Relaxed point defects in Ta3N5 (Cmcm)

Each is one defect in a periodic cell, named by the atoms that it adds and removes. Nearby atoms may have rearranged, and its site needn't be the most stable one. Unless it was free, the lattice is the bulk crystal's, which may come from another functional.

One N vacancy (N49Ta30), relaxed in r2SCAN:
79
Lattice="0 -10.2603 0 0 0 10.2961 -9.6818 15.3905 0" pbc="T T T"
Ta -2.008 -6.527 0.624
Ta -3.836 -1.355 0.627
Ta 0 -1.359 0.63
Ta -5.846 3.775 0.627
Ta -7.674 8.864 0.624
N -1.927 -1.966 0.764
N -7.754 3.164 0.764
N -3.879 3.208 0.759
N -5.803 8.339 0.759
N 0 -9.747 1.211
N -1.878 -4.658 1.226
N -3.832 0.501 1.219
N -5.85 5.631 1.219
N -7.803 10.733 1.226
N -1.881 2.719 2.505
N -7.801 7.849 2.505
Ta 0 -8.294 2.601
Ta -1.932 -3.12 2.578
N -3.88 -2.443 2.562
N 0 -2.418 2.58
Ta -3.861 2.029 2.579
N -5.802 2.687 2.562
Ta -5.821 7.159 2.579
Ta -7.749 12.271 2.578
N 0 -9.787 3.932
N -1.929 -4.643 3.932
N -3.863 0.489 3.921
N -5.819 5.619 3.921
N -7.753 10.747 3.932
N 0 -7.108 4.402
N -1.946 -1.972 4.39
N -7.736 3.158 4.39
N -3.851 3.165 4.368
N -5.831 8.295 4.368
Ta -1.921 -6.488 4.546
Ta -3.882 -1.371 4.526
Ta 0 -1.393 4.537
Ta -5.8 3.759 4.526
Ta -7.761 8.902 4.546
Ta 0 -8.893 5.778
Ta -1.948 -3.745 5.775
Ta -3.861 1.37 5.768
Ta -5.821 6.5 5.768
Ta -7.734 11.646 5.775
N 0 -3.156 5.907
N -3.888 -3.15 5.91
N -5.794 1.98 5.91
N -1.932 1.974 5.918
N -7.75 7.104 5.918
N -1.941 -5.609 6.374
N -3.881 -0.483 6.368
N 0 -0.488 6.376
N -5.801 4.647 6.368
N -7.741 9.781 6.374
N 0 -7.846 7.729
Ta -1.927 -7.138 7.731
N -1.942 -2.701 7.723
Ta -3.876 -2.021 7.726
Ta 0 -2.031 7.715
N -7.74 2.43 7.723
N -3.858 2.434 7.741
Ta -5.805 3.109 7.726
N -5.824 7.564 7.741
Ta -7.754 8.252 7.731
N -1.896 -5.612 9.075
N -3.858 -0.472 9.072
N 0 -0.489 9.075
N -5.824 4.658 9.072
N -7.786 9.778 9.075
N 0 -3.149 9.54
Ta 0 -8.911 9.635
N -3.873 -3.157 9.554
N -5.809 1.973 9.554
N -1.907 2.01 9.592
N -7.775 7.14 9.592
Ta -1.924 -3.769 9.689
Ta -3.873 1.376 9.668
Ta -5.809 6.507 9.668
Ta -7.758 11.622 9.689
